Relaxed structures: bilayer VPS3

The layers stand free in vacuum.

One layer alone (2 P, 6 S and 2 V atoms), relaxed in r2SCAN+rVV10:
10
Lattice="5.9631 0 0 -2.9816 5.1646 0 0 0 25.92" pbc="T T F"
S 0.005 0 14.595
S 2.98 1.718 14.595
S -0.002 3.447 14.595
P 1.988 0 15.097
V -0.993 1.722 16.18
V 1.988 3.443 16.18
P 1.989 0 17.262
S 3.972 0 17.764
S 0.997 1.717 17.764
S -1.985 3.447 17.764
